Relaxed structures: CaWO4

Biaxial strain was applied to CaWO4 in the (100) plane. Positive strain is tensile. Indices refer to the conventional cell of the ordered crystal (P2/c). The atoms and the rest of the lattice relaxed, so that the only stress is the imposed one.

CaWO4 (P2/c), relaxed in vdW-DF-cx (SIESTA):
{"group": "P2/c", "cell": {"a": 5.175, "b": 5.609, "c": 5.233, "beta": 95.65}, "sites": [["Ca", "2e", 0, 0.2336, 0.75], ["O", "4g", 0.2634, 0.1043, 0.1102], ["O", "4g", 0.2833, 0.4247, 0.5043], ["W", "2f", 0.5, 0.3127, 0.25]]}

CaWO4 (P2/c), -1.6% biaxial strain in the (100) plane, relaxed in r2SCAN (our DFT code):
{"group": "P2/c", "cell": {"a": 5.223, "b": 5.623, "c": 5.106, "beta": 94.59}, "sites": [["Ca", "2e", 0, 0.2258, 0.75], ["O", "4g", 0.2657, 0.1097, 0.1103], ["O", "4g", 0.2906, 0.4187, 0.5154], ["W", "2f", 0.5, 0.3118, 0.25]]}

CaWO4 (P2/c), -1.6% biaxial strain in the (100) plane, relaxed in PBEsol (our DFT code):
{"group": "P2/c", "cell": {"a": 5.212, "b": 5.66, "c": 5.069, "beta": 94.18}, "sites": [["Ca", "2e", 0, 0.2193, 0.75], ["O", "4g", 0.2625, 0.1134, 0.1135], ["O", "4g", 0.2938, 0.4155, 0.5255], ["W", "2f", 0.5, 0.3147, 0.25]]}

CaWO4 (P2/c), -1.6% biaxial strain in the (100) plane, relaxed in vdW-DF-cx (SIESTA):
{"group": "P2/c", "cell": {"a": 5.238, "b": 5.519, "c": 5.15, "beta": 95.94}, "sites": [["Ca", "2e", 0, 0.2368, 0.75], ["O", "4g", 0.2637, 0.0986, 0.1094], ["O", "4g", 0.285, 0.4255, 0.5049], ["W", "2f", 0.5, 0.3093, 0.25]]}

CaWO4 (P2/c), -0.8% biaxial strain in the (100) plane, relaxed in r2SCAN (our DFT code):
{"group": "P2/c", "cell": {"a": 5.192, "b": 5.669, "c": 5.147, "beta": 94.42}, "sites": [["Ca", "2e", 0, 0.2233, 0.75], ["O", "4g", 0.2652, 0.1128, 0.1112], ["O", "4g", 0.2903, 0.4178, 0.5158], ["W", "2f", 0.5, 0.3137, 0.25]]}

CaWO4 (P2/c), -0.8% biaxial strain in the (100) plane, relaxed in PBEsol (our DFT code):
{"group": "P2/c", "cell": {"a": 5.18, "b": 5.706, "c": 5.11, "beta": 93.99}, "sites": [["Ca", "2e", 0, 0.216, 0.75], ["O", "4g", 0.2617, 0.1168, 0.1149], ["O", "4g", 0.2939, 0.4143, 0.5268], ["W", "2f", 0.5, 0.3171, 0.25]]}

CaWO4 (P2/c), -0.8% biaxial strain in the (100) plane, relaxed in vdW-DF-cx (SIESTA):
{"group": "P2/c", "cell": {"a": 5.206, "b": 5.564, "c": 5.191, "beta": 95.79}, "sites": [["Ca", "2e", 0, 0.2351, 0.75], ["O", "4g", 0.2635, 0.1015, 0.1099], ["O", "4g", 0.2842, 0.4252, 0.5046], ["W", "2f", 0.5, 0.3111, 0.25]]}

CaWO4 (P2/c), +0.8% biaxial strain in the (100) plane, relaxed in r2SCAN (our DFT code):
{"group": "P2/c", "cell": {"a": 5.129, "b": 5.76, "c": 5.23, "beta": 94.08}, "sites": [["Ca", "2e", 0, 0.2176, 0.75], ["O", "4g", 0.264, 0.1191, 0.1133], ["O", "4g", 0.2902, 0.4154, 0.5178], ["W", "2f", 0.5, 0.3178, 0.25]]}

CaWO4 (P2/c), +0.8% biaxial strain in the (100) plane, relaxed in PBEsol (our DFT code):
{"group": "P2/c", "cell": {"a": 5.114, "b": 5.798, "c": 5.193, "beta": 93.64}, "sites": [["Ca", "2e", 0, 0.2093, 0.75], ["O", "4g", 0.26, 0.1237, 0.1176], ["O", "4g", 0.2943, 0.4116, 0.5297], ["W", "2f", 0.5, 0.3218, 0.25]]}

CaWO4 (P2/c), +0.8% biaxial strain in the (100) plane, relaxed in vdW-DF-cx (SIESTA):
{"group": "P2/c", "cell": {"a": 5.143, "b": 5.654, "c": 5.275, "beta": 95.5}, "sites": [["Ca", "2e", 0, 0.232, 0.75], ["O", "4g", 0.2631, 0.1071, 0.1105], ["O", "4g", 0.2827, 0.424, 0.5041], ["W", "2f", 0.5, 0.3142, 0.25]]}

CaWO4 (P2/c), +1.6% biaxial strain in the (100) plane, relaxed in r2SCAN (our DFT code):
{"group": "P2/c", "cell": {"a": 5.098, "b": 5.806, "c": 5.272, "beta": 93.91}, "sites": [["Ca", "2e", 0, 0.2144, 0.75], ["O", "4g", 0.2632, 0.1224, 0.1144], ["O", "4g", 0.2904, 0.414, 0.5191], ["W", "2f", 0.5, 0.3198, 0.25]]}

CaWO4 (P2/c), +1.6% biaxial strain in the (100) plane, relaxed in PBEsol (our DFT code):
{"group": "P2/c", "cell": {"a": 5.08, "b": 5.844, "c": 5.234, "beta": 93.49}, "sites": [["Ca", "2e", 0, 0.2059, 0.75], ["O", "4g", 0.259, 0.1272, 0.1188], ["O", "4g", 0.2945, 0.4102, 0.5309], ["W", "2f", 0.5, 0.3242, 0.25]]}

CaWO4 (P2/c), +1.6% biaxial strain in the (100) plane, relaxed in vdW-DF-cx (SIESTA):
{"group": "P2/c", "cell": {"a": 5.112, "b": 5.699, "c": 5.316, "beta": 95.33}, "sites": [["Ca", "2e", 0, 0.2299, 0.75], ["O", "4g", 0.2626, 0.1102, 0.1111], ["O", "4g", 0.2823, 0.423, 0.5045], ["W", "2f", 0.5, 0.3159, 0.25]]}

CaWO4 (P2/c), +1.6% biaxial strain in the (100) plane, other dimensions held, relaxed in r2SCAN (our DFT code):
{"group": "P2/c", "cell": {"a": 5.161, "b": 5.806, "c": 5.272, "beta": 94.32}, "sites": [["Ca", "2e", 0, 0.2164, 0.75], ["O", "4g", 0.2638, 0.1235, 0.115], ["O", "4g", 0.2931, 0.4131, 0.52], ["W", "2f", 0.5, 0.3204, 0.25]]}

CaWO4 (P2/c), +1.6% biaxial strain in the (100) plane, other dimensions held, relaxed in PBEsol (our DFT code):
{"group": "P2/c", "cell": {"a": 5.148, "b": 5.844, "c": 5.234, "beta": 93.87}, "sites": [["Ca", "2e", 0, 0.2081, 0.75], ["O", "4g", 0.2598, 0.1281, 0.1192], ["O", "4g", 0.2972, 0.4094, 0.5314], ["W", "2f", 0.5, 0.3245, 0.25]]}

CaWO4 (P2/c), +1.6% biaxial strain in the (100) plane, other dimensions held, relaxed in vdW-DF-cx (SIESTA):
{"group": "P2/c", "cell": {"a": 5.175, "b": 5.699, "c": 5.317, "beta": 95.71}, "sites": [["Ca", "2e", 0, 0.2309, 0.75], ["O", "4g", 0.2629, 0.1116, 0.1124], ["O", "4g", 0.2854, 0.4216, 0.5066], ["W", "2f", 0.5, 0.3169, 0.25]]}
